Relaxed structures: F-43m CdTe(110) on I4/mmm Sr4P2O(001)

3 cells of CdTe(110) on 4 of Sr4P2O(001), with [001] along [1-10]; the film is strained by +3.9% and −2.0% in the plane and −1.3% along its normal. The learned potential PET-MAD placed the film on the substrate, for up to three pairs of terminations. DFT then relaxed up to 6 Å on each side of the interface, with the rest of the substrate held and the rest of the film rigid, and the same atoms of each slab alone.

The interface (30 Cd, 12 O, 24 P, 48 Sr and 30 Te atoms), relaxed in r2SCAN+rVV10:
144
Lattice="4.796 4.796 0 -9.592 9.592 0 0 0 60.48" pbc="T T F"
Sr 0.003 0.01 7.933
Sr -4.793 4.806 7.933
Sr 0.003 4.806 7.933
Sr -4.793 9.601 7.933
P 2.391 2.393 8.5
P -2.404 7.189 8.5
P 2.391 7.189 8.5
P -2.404 11.985 8.5
O -0.001 4.795 10.526
O 4.795 4.795 10.526
O -4.797 9.591 10.526
O -0.001 9.591 10.526
Sr -0.003 2.398 10.646
Sr -2.399 4.796 10.643
Sr 2.397 4.796 10.643
Sr -4.799 7.194 10.646
Sr -0.003 7.194 10.646
Sr -7.195 9.592 10.643
Sr -2.399 9.592 10.643
Sr -4.799 11.99 10.646
P -2.398 2.398 12.853
P 2.398 2.398 12.853
P -7.194 7.194 12.853
P -2.398 7.194 12.853
Sr 0 0 13.49
Sr -4.796 4.796 13.49
Sr 0 4.796 13.49
Sr -4.796 9.592 13.49
Sr -2.398 2.398 15.881
Sr 2.398 2.398 15.881
Sr -7.194 7.194 15.881
Sr -2.398 7.194 15.881
P 0 0 16.518
P -4.796 4.796 16.518
P 0 4.796 16.518
P -4.796 9.592 16.518
O -2.398 2.398 18.672
Sr 0 2.398 18.672
O 2.398 2.398 18.672
Sr -2.398 4.796 18.672
Sr 2.398 4.796 18.672
O -7.194 7.194 18.672
Sr -4.796 7.194 18.672
O -2.398 7.194 18.672
Sr 0 7.194 18.672
Sr -7.194 9.592 18.672
Sr -2.398 9.592 18.672
Sr -4.796 11.99 18.672
P 0 0 20.827
P -4.796 4.796 20.827
P 0 4.796 20.827
P -4.796 9.592 20.827
Sr -2.398 2.398 21.463
Sr 2.398 2.398 21.463
Sr -7.194 7.194 21.463
Sr -2.398 7.194 21.463
Sr 0 0 23.855
Sr -4.796 4.796 23.855
Sr 0 4.796 23.855
Sr -4.796 9.592 23.855
P -2.398 2.398 24.491
P 2.398 2.398 24.491
P -7.194 7.194 24.491
P -2.398 7.194 24.491
O -0.008 4.793 26.495
Sr -0.04 7.178 26.526
Sr 0.076 2.416 26.556
Sr -4.74 7.175 26.614
Sr -2.424 9.6 26.559
O -0.005 9.588 26.561
Sr -2.389 4.782 26.654
Sr 2.398 4.821 26.721
Sr -7.191 9.572 26.863
O 0.002 0.032 27.037
O -4.8 9.551 27.008
Sr -4.89 11.987 27.07
P -2.272 7.172 28.592
P 2.172 2.569 28.718
P 2.174 7.245 28.944
P -2.309 11.676 28.953
Sr -0.111 9.455 29.221
Sr -0.019 4.887 29.489
Sr -0.005 0.506 29.577
Sr -4.39 9.13 29.58
Cd -2.963 3.101 31.496
Cd -6.635 6.68 31.514
Te -6.785 9.477 31.945
Te -3.849 5.894 32.016
Te -0.243 2.931 32.158
Cd 0.431 0.46 33.17
Te 0.369 7.047 33.978
Te -2.746 10.097 33.99
Cd -2.501 7.227 34.096
Te 3.443 3.557 34.302
Cd -5.473 10.348 34.268
Cd 0.697 4.359 34.387
Te -0.488 2.871 36.45
Cd 4.7 4.86 36.451
Te -3.685 6.068 36.45
Cd 1.503 8.057 36.451
Te -6.882 9.266 36.45
Cd -1.694 11.254 36.451
Te 3.509 3.67 38.728
Cd 0.704 4.061 38.728
Te 0.312 6.868 38.728
Cd -2.494 7.258 38.728
Te -2.886 10.065 38.728
Cd -5.691 10.455 38.728
Te -0.488 2.871 41.005
Cd 4.7 4.86 41.006
Te -3.685 6.068 41.005
Cd 1.503 8.057 41.006
Te -6.882 9.266 41.005
Cd -1.694 11.254 41.006
Te 3.509 3.67 43.283
Cd 0.704 4.061 43.283
Te 0.312 6.868 43.283
Cd -2.494 7.258 43.283
Te -2.886 10.065 43.283
Cd -5.691 10.455 43.283
Te -0.488 2.871 45.56
Cd 4.7 4.86 45.561
Te -3.685 6.068 45.56
Cd 1.503 8.057 45.561
Te -6.882 9.266 45.56
Cd -1.694 11.254 45.561
Te 3.509 3.67 47.838
Cd 0.704 4.061 47.838
Te 0.312 6.868 47.838
Cd -2.494 7.258 47.838
Te -2.886 10.065 47.838
Cd -5.691 10.455 47.838
Te -0.513 2.831 50.077
Te -3.71 6.028 50.077
Te -6.907 9.225 50.077
Cd 4.668 4.813 50.196
Cd 1.47 8.01 50.196
Cd -1.727 11.207 50.196
Cd 1.059 4.385 51.748
Cd -2.138 7.583 51.748
Cd -5.336 10.78 51.748
Te 3.618 3.75 52.569
Te 0.421 6.947 52.569
Te -2.777 10.145 52.569

The strained slab of F-43m CdTe(110) alone (30 Cd and 30 Te atoms), relaxed in r2SCAN+rVV10:
60
Lattice="4.796 4.796 0 -9.592 9.592 0 0 0 34.56" pbc="T T F"
Te -0.394 2.938 6.856
Te -3.591 6.134 6.859
Te -6.789 9.332 6.859
Cd 0.242 0.375 7.679
Cd -2.955 3.572 7.678
Cd -6.151 6.77 7.678
Cd 0.656 3.999 9.229
Cd -2.542 7.199 9.23
Cd -5.739 10.395 9.23
Te 3.467 3.615 9.35
Te 0.27 6.812 9.35
Te -2.928 10.012 9.35
Te -0.504 2.857 11.585
Cd 4.683 4.846 11.586
Te -3.702 6.054 11.585
Cd 1.486 8.043 11.586
Te -6.899 9.251 11.585
Cd -1.711 11.24 11.586
Te 3.492 3.656 13.863
Cd 0.687 4.046 13.863
Te 0.295 6.853 13.863
Cd -2.511 7.244 13.863
Te -2.902 10.051 13.863
Cd -5.708 10.441 13.863
Te -0.504 2.857 16.14
Cd 4.683 4.846 16.141
Te -3.702 6.054 16.14
Cd 1.486 8.043 16.141
Te -6.899 9.251 16.14
Cd -1.711 11.24 16.141
Te 3.492 3.656 18.418
Cd 0.687 4.046 18.418
Te 0.295 6.853 18.418
Cd -2.511 7.244 18.418
Te -2.902 10.051 18.418
Cd -5.708 10.441 18.418
Te -0.504 2.857 20.695
Cd 4.683 4.846 20.696
Te -3.702 6.054 20.695
Cd 1.486 8.043 20.696
Te -6.899 9.251 20.695
Cd -1.711 11.24 20.696
Te 3.492 3.656 22.973
Cd 0.687 4.046 22.973
Te 0.295 6.853 22.973
Cd -2.511 7.244 22.973
Te -2.902 10.051 22.973
Cd -5.708 10.441 22.973
Te -0.529 2.817 25.212
Te -3.727 6.014 25.212
Te -6.924 9.211 25.212
Cd 4.651 4.799 25.331
Cd 1.454 7.996 25.331
Cd -1.744 11.193 25.331
Cd 1.042 4.371 26.883
Cd -2.155 7.568 26.883
Cd -5.352 10.766 26.883
Te 3.601 3.736 27.704
Te 0.404 6.933 27.704
Te -2.793 10.13 27.704
